Relaxed surfaces of Bi2Fe4O9 (Pbam)

Miller indices refer to the conventional cell with roughly a = 7.9 Å, b = 8.4 Å, c = 6.0 Å. A slab's termination, or an adsorbate's site, needn't be the most stable one. Unless it was free, the lattice is the bulk crystal's, which may come from another functional.

A (001) slab with H added as an adsorbate (Bi16Fe32HO72, net moment 1 μB), relaxed in r2SCAN+U with the first 48 atoms held:
121
Lattice="8.4619 0 0 0 16.0725 0 0 0 25.0784" pbc="T T F"
O 7.327 0.622 5.91
O 3.098 3.395 5.912
O 7.325 8.66 5.912
O 3.096 11.431 5.911
O 5.134 5.57 6.116
O 0.894 6.482 6.117
O 5.126 13.612 6.117
O 0.897 14.515 6.116
Fe 1.532 4.78 6.165
Fe 5.766 7.274 6.166
Fe 1.537 12.814 6.164
Fe 5.768 15.313 6.164
O 4.398 0.451 6.297
O 0.165 3.567 6.291
O 4.395 8.484 6.301
O 0.166 11.603 6.295
Fe 3.07 1.63 6.353
Fe 7.301 2.386 6.356
Fe 3.071 9.666 6.355
Fe 7.3 10.424 6.353
Fe 4.375 4.307 7.243
Fe 0.144 7.748 7.247
Fe 4.377 12.345 7.246
Fe 0.147 15.782 7.245
O 1.636 1.083 7.411
O 5.867 2.933 7.411
O 1.636 9.121 7.411
O 5.867 10.97 7.41
O 2.543 5.01 7.729
O 6.775 7.047 7.733
O 2.545 13.045 7.731
O 6.777 15.08 7.731
O 7.876 1.216 9.049
Bi 5.718 1.436 9.049
Bi 1.487 2.582 9.049
O 3.645 2.802 9.049
O 4.816 5.217 9.049
Bi 6.979 5.468 9.049
Bi 2.748 6.587 9.049
O 0.585 6.837 9.049
O 7.876 9.252 9.049
Bi 5.718 9.473 9.049
Bi 1.487 10.618 9.049
O 3.645 10.838 9.049
O 4.816 13.254 9.049
Bi 6.979 13.504 9.049
Bi 2.748 14.623 9.049
O 0.585 14.873 9.049
O 1.751 1.035 10.483
O 5.99 2.987 10.48
O 2.486 5.093 10.512
O 6.716 6.968 10.514
O 1.759 9.068 10.48
O 5.999 11.029 10.48
Fe 4.226 12.035 10.548
O 2.462 13.113 10.513
O 6.712 15.002 10.507
Fe 8.457 0.023 10.571
Fe 4.231 4 10.553
Fe 8.46 8.052 10.55
O 4.231 0.016 12.031
O 7.645 1.067 12.038
O 3.421 2.946 12.017
O 0.023 4.006 12.029
O 5.018 5.095 12.012
O 0.79 6.963 12.016
O 7.675 9.125 12.016
O 3.437 10.966 12.009
O 5.018 13.13 12.007
O 0.781 15.007 12.023
Fe 2.828 1.186 12.072
Fe 7.082 2.837 12.061
Fe 1.401 5.207 12.092
Fe 5.63 6.843 12.094
O 4.255 8.052 12.062
Fe 2.844 9.208 12.067
Fe 7.065 10.872 12.075
Fe 1.384 13.26 12.1
Fe 5.607 14.894 12.068
O 8.412 12.107 12.24
Fe 4.227 4.017 13.432
Fe 0.016 8.041 13.43
Fe 4.224 12.052 13.42
Fe 8.461 0.008 13.489
O 1.709 1.043 13.615
O 5.95 2.978 13.603
O 2.534 5.128 13.64
O 6.763 6.963 13.644
O 1.708 9.109 13.61
O 5.937 10.994 13.62
O 2.533 13.116 13.629
O 6.731 14.967 13.633
Bi 7.122 13.369 14.918
O 7.824 1.201 15.027
O 3.591 2.801 14.982
O 4.884 5.267 15.019
O 0.652 6.823 15.026
O 7.817 9.296 14.997
O 3.593 10.804 14.997
O 4.924 13.269 14.989
O 0.595 14.731 14.961
Bi 5.694 1.525 15.146
Bi 1.403 2.466 15.2
Bi 7.052 5.536 15.203
Bi 2.834 6.54 15.2
Bi 5.647 9.518 15.167
Bi 1.423 10.57 15.154
Bi 2.741 14.578 15.175
Fe 4.255 12.057 16.337
Fe 4.23 4.005 16.36
Fe 0.004 8.068 16.372
Fe 0.106 16.015 16.548
O 1.672 0.987 16.616
O 5.767 2.997 16.645
O 5.768 11.012 16.643
O 2.725 5.052 16.674
O 6.935 7.055 16.657
O 1.515 9.109 16.656
O 2.738 13.073 16.66
O 6.999 14.77 16.698
H 6.601 14.439 17.509

A (001) slab with H added as an adsorbate (Bi16Fe32HO72, net moment 1 μB), relaxed in r2SCAN+U with the first 48 atoms held:
121
Lattice="8.4619 0 0 0 16.0725 0 0 0 25.0784" pbc="T T F"
O 7.327 0.622 5.91
O 3.098 3.395 5.912
O 7.325 8.66 5.912
O 3.096 11.431 5.911
O 5.134 5.57 6.116
O 0.894 6.482 6.117
O 5.126 13.612 6.117
O 0.897 14.515 6.116
Fe 1.532 4.78 6.165
Fe 5.766 7.274 6.166
Fe 1.537 12.814 6.164
Fe 5.768 15.313 6.164
O 4.398 0.451 6.297
O 0.165 3.567 6.291
O 4.395 8.484 6.301
O 0.166 11.603 6.295
Fe 3.07 1.63 6.353
Fe 7.301 2.386 6.356
Fe 3.071 9.666 6.355
Fe 7.3 10.424 6.353
Fe 4.375 4.307 7.243
Fe 0.144 7.748 7.247
Fe 4.377 12.345 7.246
Fe 0.147 15.782 7.245
O 1.636 1.083 7.411
O 5.867 2.933 7.411
O 1.636 9.121 7.411
O 5.867 10.97 7.41
O 2.543 5.01 7.729
O 6.775 7.047 7.733
O 2.545 13.045 7.731
O 6.777 15.08 7.731
O 7.876 1.216 9.049
Bi 5.718 1.436 9.049
Bi 1.487 2.582 9.049
O 3.645 2.802 9.049
O 4.816 5.217 9.049
Bi 6.979 5.468 9.049
Bi 2.748 6.587 9.049
O 0.585 6.837 9.049
O 7.876 9.252 9.049
Bi 5.718 9.473 9.049
Bi 1.487 10.618 9.049
O 3.645 10.838 9.049
O 4.816 13.254 9.049
Bi 6.979 13.504 9.049
Bi 2.748 14.623 9.049
O 0.585 14.873 9.049
O 1.751 1.031 10.483
O 5.983 2.991 10.486
Fe 4.225 3.997 10.549
O 2.478 5.094 10.51
O 6.695 6.97 10.506
Fe 0.001 8.052 10.548
O 1.776 9.049 10.482
O 5.992 11.032 10.472
O 2.487 13.133 10.513
O 6.711 14.995 10.513
Fe 8.455 0.015 10.555
Fe 4.231 12.043 10.574
O 4.244 0.028 12.041
O 7.638 1.06 12.017
O 3.407 2.955 12.016
O 4.981 5.12 12.013
O 0.753 6.934 12.004
O 7.637 9.101 12.001
Fe 7.084 10.876 12.047
O 3.411 11.001 12.016
O 5.017 13.127 12.04
O 0.774 14.986 12.019
Fe 2.831 1.185 12.072
Fe 7.062 2.822 12.076
O 0.014 3.981 12.054
Fe 1.383 5.191 12.086
Fe 5.624 6.85 12.09
Fe 2.843 9.242 12.08
O 0.039 12.018 12.063
Fe 1.401 13.24 12.091
Fe 5.613 14.885 12.089
O 4.317 8.142 12.262
Fe 4.222 4.025 13.429
Fe 0.015 8.042 13.417
Fe 0.008 16.063 13.438
Fe 4.241 12.056 13.493
O 1.681 1.077 13.598
O 5.913 2.972 13.603
O 2.504 5.117 13.649
O 1.676 9.084 13.574
O 5.933 10.957 13.585
O 6.73 6.954 13.657
O 2.509 13.126 13.654
O 6.726 15 13.656
Bi 5.539 9.29 14.819
O 7.735 9.276 14.916
O 3.599 10.687 14.89
O 7.783 1.278 14.964
O 3.551 2.781 14.972
O 4.845 5.257 15.049
O 0.613 14.878 15.043
Bi 5.612 1.478 15.13
Bi 1.367 2.569 15.114
O 0.608 6.824 15.052
Bi 1.451 10.63 15.092
O 4.842 13.216 15.083
Bi 7.01 5.562 15.249
Bi 2.776 6.514 15.223
Bi 6.966 13.626 15.248
Bi 2.794 14.452 15.287
Fe 8.398 8.146 16.327
Fe 8.432 0.082 16.359
Fe 4.188 3.971 16.367
Fe 4.095 11.87 16.542
O 5.699 2.935 16.646
O 6.852 7.134 16.642
O 1.431 9.19 16.635
O 2.495 12.875 16.597
O 1.45 1.155 16.659
O 2.656 4.988 16.659
O 5.615 10.582 16.717
O 6.867 15.181 16.66
H 5.766 10.073 17.521

A (001) slab with H added as an adsorbate (Bi16Fe32HO72, net moment 0.6 μB), relaxed in r2SCAN+U with the first 48 atoms held:
121
Lattice="8.4619 0 0 0 16.0725 0 0 0 25.0784" pbc="T T F"
O 7.327 0.622 5.91
O 3.098 3.395 5.912
O 7.325 8.66 5.912
O 3.096 11.431 5.911
O 5.134 5.57 6.116
O 0.894 6.482 6.117
O 5.126 13.612 6.117
O 0.897 14.515 6.116
Fe 1.532 4.78 6.165
Fe 5.766 7.274 6.166
Fe 1.537 12.814 6.164
Fe 5.768 15.313 6.164
O 4.398 0.451 6.297
O 0.165 3.567 6.291
O 4.395 8.484 6.301
O 0.166 11.603 6.295
Fe 3.07 1.63 6.353
Fe 7.301 2.386 6.356
Fe 3.071 9.666 6.355
Fe 7.3 10.424 6.353
Fe 4.375 4.307 7.243
Fe 0.144 7.748 7.247
Fe 4.377 12.345 7.246
Fe 0.147 15.782 7.245
O 1.636 1.083 7.411
O 5.867 2.933 7.411
O 1.636 9.121 7.411
O 5.867 10.97 7.41
O 2.543 5.01 7.729
O 6.775 7.047 7.733
O 2.545 13.045 7.731
O 6.777 15.08 7.731
O 7.876 1.216 9.049
Bi 5.718 1.436 9.049
Bi 1.487 2.582 9.049
O 3.645 2.802 9.049
O 4.816 5.217 9.049
Bi 6.979 5.468 9.049
Bi 2.748 6.587 9.049
O 0.585 6.837 9.049
O 7.876 9.252 9.049
Bi 5.718 9.473 9.049
Bi 1.487 10.618 9.049
O 3.645 10.838 9.049
O 4.816 13.254 9.049
Bi 6.979 13.504 9.049
Bi 2.748 14.623 9.049
O 0.585 14.873 9.049
Fe 8.459 0.006 10.528
O 1.767 1.003 10.485
O 5.989 2.987 10.514
Fe 4.232 4.017 10.517
O 2.468 5.07 10.524
O 6.713 6.955 10.534
Fe 8.456 8.061 10.518
O 1.747 9.052 10.516
O 5.992 11.043 10.513
Fe 4.221 12.019 10.519
O 6.714 14.999 10.55
O 2.496 13.153 10.557
O 7.685 1.075 12.038
Fe 2.906 1.187 11.976
O 3.417 2.95 11.999
O 4.987 5.107 12.041
O 0.751 6.93 12.029
O 7.644 9.102 12.036
O 3.397 10.979 12.039
Fe 7.062 2.832 12.095
Fe 1.377 5.194 12.081
Fe 5.615 6.855 12.088
O 4.259 8.077 12.131
Fe 2.826 9.208 12.08
Fe 7.077 10.874 12.081
O 4.996 13.129 12.061
Fe 1.415 13.229 12.128
Fe 5.628 14.854 12.112
O 0.788 14.989 12.065
O 4.286 0.038 12.249
O 0.024 3.967 12.232
O 0.043 12.021 12.16
Fe 4.223 4.008 13.408
Fe 8.445 8.011 13.41
Fe 4.241 12.011 13.425
Fe 8.416 16.037 13.425
O 1.74 1.124 13.62
O 5.88 2.944 13.611
O 1.7 9.033 13.639
O 5.932 10.977 13.628
O 2.502 5.094 13.659
O 6.713 6.934 13.676
O 2.533 13.111 13.716
O 6.756 14.958 13.69
H 2.318 0.704 14.275
O 7.778 1.314 14.911
O 3.466 2.714 14.94
O 7.786 9.248 14.977
O 3.567 10.763 14.981
Bi 5.628 1.379 15.065
O 4.798 5.182 15.134
O 0.59 6.755 15.081
Bi 5.608 9.431 15.078
Bi 1.381 10.537 15.124
O 0.679 14.952 15.113
Bi 1.334 2.922 15.235
Bi 6.978 5.544 15.24
O 4.896 13.239 15.165
Bi 2.731 6.433 15.27
Bi 7.05 13.649 15.333
Bi 2.854 14.399 15.341
Fe 0 0.218 16.349
Fe 4.168 3.827 16.363
Fe 8.403 8.072 16.385
Fe 4.233 11.875 16.414
O 5.643 2.779 16.643
O 2.479 4.716 16.553
O 6.902 15.283 16.649
O 1.396 1.404 16.669
O 6.857 7.071 16.675
O 1.456 9.101 16.662
O 5.707 10.806 16.674
O 2.675 12.881 16.742

A (001) slab with H added as an adsorbate (Bi16Fe32HO72, net moment 1 μB), relaxed in r2SCAN+U with the first 48 atoms held:
121
Lattice="8.4619 0 0 0 16.0725 0 0 0 25.0784" pbc="T T F"
O 7.327 0.622 5.91
O 3.098 3.395 5.912
O 7.325 8.66 5.912
O 3.096 11.431 5.911
O 5.134 5.57 6.116
O 0.894 6.482 6.117
O 5.126 13.612 6.117
O 0.897 14.515 6.116
Fe 1.532 4.78 6.165
Fe 5.766 7.274 6.166
Fe 1.537 12.814 6.164
Fe 5.768 15.313 6.164
O 4.398 0.451 6.297
O 0.165 3.567 6.291
O 4.395 8.484 6.301
O 0.166 11.603 6.295
Fe 3.07 1.63 6.353
Fe 7.301 2.386 6.356
Fe 3.071 9.666 6.355
Fe 7.3 10.424 6.353
Fe 4.375 4.307 7.243
Fe 0.144 7.748 7.247
Fe 4.377 12.345 7.246
Fe 0.147 15.782 7.245
O 1.636 1.083 7.411
O 5.867 2.933 7.411
O 1.636 9.121 7.411
O 5.867 10.97 7.41
O 2.543 5.01 7.729
O 6.775 7.047 7.733
O 2.545 13.045 7.731
O 6.777 15.08 7.731
O 7.876 1.216 9.049
Bi 5.718 1.436 9.049
Bi 1.487 2.582 9.049
O 3.645 2.802 9.049
O 4.816 5.217 9.049
Bi 6.979 5.468 9.049
Bi 2.748 6.587 9.049
O 0.585 6.837 9.049
O 7.876 9.252 9.049
Bi 5.718 9.473 9.049
Bi 1.487 10.618 9.049
O 3.645 10.838 9.049
O 4.816 13.254 9.049
Bi 6.979 13.504 9.049
Bi 2.748 14.623 9.049
O 0.585 14.873 9.049
O 1.749 1.031 10.493
O 5.991 2.986 10.488
O 2.486 5.089 10.511
O 6.702 6.961 10.503
Fe 8.455 8.047 10.544
O 1.762 9.034 10.452
O 6.003 11.043 10.479
O 2.477 13.141 10.516
O 6.718 14.976 10.531
Fe 8.452 0.016 10.555
Fe 4.232 4 10.553
Fe 4.236 12.05 10.557
O 4.275 0.05 12.021
O 7.625 1.042 12.03
O 3.419 2.962 12.03
O 5.022 5.103 12.017
O 0.715 6.895 11.994
O 7.61 9.093 11.997
Fe 2.86 9.199 12.03
O 3.394 10.981 11.956
O 0.759 14.984 12.032
Fe 2.846 1.189 12.075
Fe 7.068 2.818 12.081
O 0.058 3.927 12.076
Fe 1.395 5.178 12.086
Fe 5.654 6.845 12.105
O 4.289 8.059 12.069
Fe 7.07 10.871 12.073
O 0.076 11.987 12.148
O 4.982 13.137 12.051
Fe 1.414 13.257 12.1
Fe 5.617 14.879 12.11
Fe 0.015 0.001 13.445
Fe 4.262 4.035 13.435
Fe 8.453 8.02 13.404
Fe 4.215 11.98 13.444
O 1.642 9.028 13.464
O 1.688 1.076 13.6
O 5.925 2.957 13.612
O 2.533 5.139 13.649
O 5.933 11.005 13.605
O 6.773 6.928 13.681
O 2.531 13.14 13.673
O 6.72 14.966 13.704
O 3.448 10.648 14.687
Bi 1.281 10.788 14.718
O 7.763 9.363 14.928
O 7.788 1.272 14.958
O 3.565 2.803 14.969
Bi 5.513 9.442 15.035
Bi 5.604 1.473 15.136
Bi 1.387 2.599 15.084
O 4.902 5.276 15.084
O 0.669 6.936 15.117
O 0.617 14.862 15.095
Bi 2.837 6.531 15.206
O 4.863 13.072 15.244
Bi 7.092 13.658 15.318
Bi 7.075 5.692 15.37
Bi 2.704 14.136 15.539
H 4.947 12.267 15.833
Fe 0.062 8.34 16.341
Fe 8.454 0.143 16.381
Fe 4.214 3.982 16.373
O 1.542 9.549 16.534
O 2.118 12.427 16.508
O 1.455 1.222 16.668
O 5.69 2.901 16.67
O 2.685 5.016 16.651
O 6.986 7.318 16.702
O 5.212 10.705 16.677
O 6.912 15.207 16.708
Fe 3.293 10.813 16.824

A (001) slab with H added as an adsorbate (Bi16Fe32HO72, net moment 1 μB), relaxed in r2SCAN+U with the first 48 atoms held:
121
Lattice="8.4619 0 0 0 16.0725 0 0 0 25.0784" pbc="T T F"
O 7.327 0.622 5.91
O 3.098 3.395 5.912
O 7.325 8.66 5.912
O 3.096 11.431 5.911
O 5.134 5.57 6.116
O 0.894 6.482 6.117
O 5.126 13.612 6.117
O 0.897 14.515 6.116
Fe 1.532 4.78 6.165
Fe 5.766 7.274 6.166
Fe 1.537 12.814 6.164
Fe 5.768 15.313 6.164
O 4.398 0.451 6.297
O 0.165 3.567 6.291
O 4.395 8.484 6.301
O 0.166 11.603 6.295
Fe 3.07 1.63 6.353
Fe 7.301 2.386 6.356
Fe 3.071 9.666 6.355
Fe 7.3 10.424 6.353
Fe 4.375 4.307 7.243
Fe 0.144 7.748 7.247
Fe 4.377 12.345 7.246
Fe 0.147 15.782 7.245
O 1.636 1.083 7.411
O 5.867 2.933 7.411
O 1.636 9.121 7.411
O 5.867 10.97 7.41
O 2.543 5.01 7.729
O 6.775 7.047 7.733
O 2.545 13.045 7.731
O 6.777 15.08 7.731
O 7.876 1.216 9.049
Bi 5.718 1.436 9.049
Bi 1.487 2.582 9.049
O 3.645 2.802 9.049
O 4.816 5.217 9.049
Bi 6.979 5.468 9.049
Bi 2.748 6.587 9.049
O 0.585 6.837 9.049
O 7.876 9.252 9.049
Bi 5.718 9.473 9.049
Bi 1.487 10.618 9.049
O 3.645 10.838 9.049
O 4.816 13.254 9.049
Bi 6.979 13.504 9.049
Bi 2.748 14.623 9.049
O 0.585 14.873 9.049
O 1.75 1.031 10.493
O 5.99 2.987 10.489
O 2.486 5.089 10.509
O 6.702 6.961 10.502
Fe 8.454 8.048 10.543
O 1.761 9.034 10.452
O 6.002 11.042 10.481
O 2.477 13.142 10.517
O 6.719 14.976 10.532
Fe 8.454 0.015 10.554
Fe 4.232 4 10.552
Fe 4.235 12.051 10.559
O 4.273 0.046 12.021
O 7.626 1.044 12.027
O 3.418 2.961 12.03
O 5.019 5.102 12.017
O 0.718 6.897 11.994
O 7.611 9.094 11.996
Fe 2.859 9.2 12.027
O 3.391 10.984 11.958
O 0.761 14.984 12.032
Fe 2.846 1.188 12.076
Fe 7.068 2.819 12.081
O 0.053 3.933 12.066
Fe 1.395 5.179 12.085
Fe 5.653 6.844 12.103
O 4.289 8.062 12.063
Fe 7.071 10.873 12.076
O 4.982 13.138 12.051
Fe 1.415 13.257 12.104
Fe 5.619 14.88 12.11
O 0.077 11.987 12.154
Fe 0.015 0.005 13.442
Fe 4.262 4.034 13.434
Fe 8.449 8.016 13.403
Fe 4.213 11.982 13.445
O 1.644 9.03 13.467
O 1.687 1.08 13.6
O 5.924 2.956 13.612
O 2.53 5.136 13.648
O 5.929 11.006 13.606
O 6.772 6.923 13.676
O 2.533 13.144 13.677
O 6.726 14.966 13.703
O 3.45 10.658 14.698
Bi 1.279 10.766 14.728
O 7.76 9.358 14.924
O 7.789 1.275 14.956
O 3.565 2.8 14.968
Bi 5.509 9.442 15.037
Bi 5.606 1.471 15.138
Bi 1.387 2.605 15.085
O 4.899 5.273 15.086
O 0.664 6.931 15.111
O 0.622 14.867 15.1
Bi 2.832 6.526 15.21
O 4.871 13.081 15.24
Bi 7.106 13.659 15.317
Bi 7.075 5.685 15.368
Bi 2.713 14.162 15.531
H 4.969 12.275 15.821
Fe 0.058 8.336 16.342
Fe 8.454 0.149 16.382
Fe 4.213 3.98 16.373
O 1.53 9.542 16.532
O 2.138 12.466 16.535
O 1.455 1.228 16.669
O 5.69 2.899 16.67
O 2.678 5.006 16.65
O 6.982 7.31 16.698
O 5.225 10.695 16.685
O 6.915 15.208 16.707
Fe 3.312 10.899 16.823

A (001) slab with H added as an adsorbate (Bi16Fe32HO72, net moment 1 μB), relaxed in r2SCAN+U with the first 48 atoms held:
121
Lattice="8.4619 0 0 0 16.0725 0 0 0 25.0784" pbc="T T F"
O 7.327 0.622 5.91
O 3.098 3.395 5.912
O 7.325 8.66 5.912
O 3.096 11.431 5.911
O 5.134 5.57 6.116
O 0.894 6.482 6.117
O 5.126 13.612 6.117
O 0.897 14.515 6.116
Fe 1.532 4.78 6.165
Fe 5.766 7.274 6.166
Fe 1.537 12.814 6.164
Fe 5.768 15.313 6.164
O 4.398 0.451 6.297
O 0.165 3.567 6.291
O 4.395 8.484 6.301
O 0.166 11.603 6.295
Fe 3.07 1.63 6.353
Fe 7.301 2.386 6.356
Fe 3.071 9.666 6.355
Fe 7.3 10.424 6.353
Fe 4.375 4.307 7.243
Fe 0.144 7.748 7.247
Fe 4.377 12.345 7.246
Fe 0.147 15.782 7.245
O 1.636 1.083 7.411
O 5.867 2.933 7.411
O 1.636 9.121 7.411
O 5.867 10.97 7.41
O 2.543 5.01 7.729
O 6.775 7.047 7.733
O 2.545 13.045 7.731
O 6.777 15.08 7.731
O 7.876 1.216 9.049
Bi 5.718 1.436 9.049
Bi 1.487 2.582 9.049
O 3.645 2.802 9.049
O 4.816 5.217 9.049
Bi 6.979 5.468 9.049
Bi 2.748 6.587 9.049
O 0.585 6.837 9.049
O 7.876 9.252 9.049
Bi 5.718 9.473 9.049
Bi 1.487 10.618 9.049
O 3.645 10.838 9.049
O 4.816 13.254 9.049
Bi 6.979 13.504 9.049
Bi 2.748 14.623 9.049
O 0.585 14.873 9.049
O 1.752 1.032 10.485
O 5.983 2.985 10.492
O 2.472 5.074 10.493
O 6.706 6.966 10.508
O 1.765 9.058 10.471
O 5.99 11.025 10.475
O 2.495 13.134 10.519
O 6.709 15.001 10.519
Fe 8.453 0.018 10.556
Fe 4.226 3.994 10.552
Fe 0 8.05 10.553
Fe 4.232 12.038 10.555
O 7.649 1.082 12.026
O 3.376 2.954 12.024
O 4.989 5.093 12.015
O 0.765 6.95 11.999
O 7.67 9.124 12.013
O 3.443 10.962 12.013
O 0.021 12.058 11.979
O 5.018 13.116 12.028
O 0.795 15.005 12.025
O 4.229 0.012 12.075
Fe 2.821 1.178 12.081
Fe 7.046 2.84 12.095
O 8.458 4.008 12.135
Fe 1.395 5.201 12.068
Fe 5.626 6.84 12.089
O 4.243 8.035 12.093
Fe 2.847 9.207 12.057
Fe 7.086 10.888 12.051
Fe 1.406 13.246 12.098
Fe 5.612 14.876 12.1
Fe 4.141 4.057 13.43
Fe 8.437 8.052 13.43
Fe 4.245 12.005 13.443
Fe 8.445 16.064 13.434
O 1.68 1.081 13.628
O 5.855 2.954 13.607
O 6.753 6.951 13.639
O 1.725 9.057 13.6
O 5.99 10.982 13.616
O 6.755 14.974 13.642
O 2.484 5.184 13.666
O 2.525 13.102 13.654
H 1.04 5.784 14.428
O 0.757 6.617 14.869
O 7.763 1.241 15.016
O 4.834 5.294 14.955
O 7.919 9.179 15.038
O 3.645 10.763 15.01
O 4.892 13.268 15.001
O 0.647 14.843 15.019
O 3.513 2.862 15.081
Bi 5.594 1.581 15.209
Bi 1.341 2.51 15.168
Bi 6.959 5.434 15.158
Bi 3.004 6.815 15.239
Bi 5.788 9.528 15.192
Bi 7.065 13.524 15.183
Bi 2.831 14.528 15.2
Bi 1.471 10.344 15.285
Fe 4.176 4.137 16.387
Fe 4.274 12.015 16.359
Fe 8.431 16.063 16.372
O 1.783 8.663 16.507
O 5.742 3.141 16.617
O 6.898 6.843 16.647
Fe 0.046 7.817 16.628
O 5.846 11.054 16.643
O 1.463 1.059 16.668
O 2.842 5.374 16.743
O 2.762 13.046 16.682
O 6.944 15.001 16.673

A (001) slab with H added as an adsorbate (Bi16Fe32HO72, net moment 1 μB), relaxed in r2SCAN+U with the first 48 atoms held:
121
Lattice="8.4619 0 0 0 16.0725 0 0 0 25.0784" pbc="T T F"
O 7.327 0.622 5.91
O 3.098 3.395 5.912
O 7.325 8.66 5.912
O 3.096 11.431 5.911
O 5.134 5.57 6.116
O 0.894 6.482 6.117
O 5.126 13.612 6.117
O 0.897 14.515 6.116
Fe 1.532 4.78 6.165
Fe 5.766 7.274 6.166
Fe 1.537 12.814 6.164
Fe 5.768 15.313 6.164
O 4.398 0.451 6.297
O 0.165 3.567 6.291
O 4.395 8.484 6.301
O 0.166 11.603 6.295
Fe 3.07 1.63 6.353
Fe 7.301 2.386 6.356
Fe 3.071 9.666 6.355
Fe 7.3 10.424 6.353
Fe 4.375 4.307 7.243
Fe 0.144 7.748 7.247
Fe 4.377 12.345 7.246
Fe 0.147 15.782 7.245
O 1.636 1.083 7.411
O 5.867 2.933 7.411
O 1.636 9.121 7.411
O 5.867 10.97 7.41
O 2.543 5.01 7.729
O 6.775 7.047 7.733
O 2.545 13.045 7.731
O 6.777 15.08 7.731
O 7.876 1.216 9.049
Bi 5.718 1.436 9.049
Bi 1.487 2.582 9.049
O 3.645 2.802 9.049
O 4.816 5.217 9.049
Bi 6.979 5.468 9.049
Bi 2.748 6.587 9.049
O 0.585 6.837 9.049
O 7.876 9.252 9.049
Bi 5.718 9.473 9.049
Bi 1.487 10.618 9.049
O 3.645 10.838 9.049
O 4.816 13.254 9.049
Bi 6.979 13.504 9.049
Bi 2.748 14.623 9.049
O 0.585 14.873 9.049
O 1.752 1.031 10.48
O 5.986 2.993 10.483
Fe 4.226 3.998 10.55
O 2.48 5.093 10.511
O 6.7 6.969 10.51
Fe 0 8.053 10.548
O 1.776 9.053 10.485
O 5.989 11.028 10.473
O 2.49 13.133 10.513
O 6.71 14.997 10.513
Fe 8.455 0.016 10.554
Fe 4.229 12.042 10.572
O 4.239 0.022 12.038
O 7.646 1.069 12.013
O 3.412 2.952 12.016
O 4.992 5.112 12.015
O 0.767 6.94 12.006
O 7.647 9.106 12.007
Fe 7.087 10.88 12.043
O 3.422 10.992 12.022
O 0.034 12.03 12.017
O 5.017 13.125 12.04
O 0.78 14.991 12.016
Fe 2.831 1.184 12.07
Fe 7.063 2.828 12.074
O 0.009 3.994 12.075
Fe 1.389 5.193 12.09
Fe 5.629 6.847 12.095
Fe 2.848 9.236 12.081
Fe 1.403 13.243 12.09
Fe 5.612 14.884 12.087
O 4.314 8.126 12.25
Fe 0.008 -0.001 13.433
Fe 4.226 4.019 13.43
Fe 0.023 8.041 13.418
Fe 4.24 12.056 13.494
O 1.684 1.086 13.598
O 5.915 2.96 13.603
O 1.69 9.083 13.587
O 5.946 10.968 13.588
O 6.727 15.011 13.649
O 2.513 5.112 13.65
O 6.741 6.961 13.66
O 2.506 13.111 13.654
Bi 5.565 9.323 14.851
O 7.755 9.276 14.937
O 3.614 10.696 14.926
O 7.79 1.272 14.975
O 3.56 2.781 14.982
O 4.86 5.253 15.04
O 0.625 6.816 15.042
O 0.619 14.877 15.024
Bi 5.619 1.476 15.14
Bi 1.377 2.558 15.131
Bi 1.466 10.611 15.114
O 4.85 13.235 15.068
Bi 7.027 5.548 15.234
Bi 2.795 6.516 15.218
Bi 6.977 13.613 15.221
Bi 2.798 14.48 15.261
Fe 8.42 8.116 16.332
Fe 8.439 0.059 16.36
Fe 4.204 3.977 16.37
Fe 4.106 11.928 16.542
O 5.714 2.94 16.648
O 6.882 7.1 16.648
O 2.51 12.943 16.617
O 1.466 1.124 16.658
O 2.678 5.003 16.667
O 1.445 9.166 16.654
O 5.679 10.683 16.677
O 6.885 15.146 16.659
H 6.01 10.282 17.487
